Relaxed structures from a DFT study of gaseous SnCl3I; name: trichloroiodotin

They can include metastable forms and fragments. An ion may have rearranged or come apart. Learned potentials proposed many of the starting structures.

The cation of SnCl3I (3 Cl, 1 I and 1 Sn atoms, charge +1, doublet), relaxed in ωB97X-D3(BJ):
5
pbc="F F F"
Sn -0.001 0.109 -0.298
Cl -1.532 -1.07 -1.431
Cl 2.107 -0.032 -1.047
Cl -0.662 2.091 0.545
I 0.088 -1.098 2.23

The anion of SnCl3I (3 Cl, 1 I and 1 Sn atoms, charge -1, doublet), relaxed in ωB97X-D3(BJ):
5
pbc="F F F"
Sn 0.271 -0.11 0.054
Cl -1.416 -1.002 -1.384
Cl 2.044 0.323 -1.596
Cl -0.565 2.11 0.327
I -0.335 -1.321 2.6
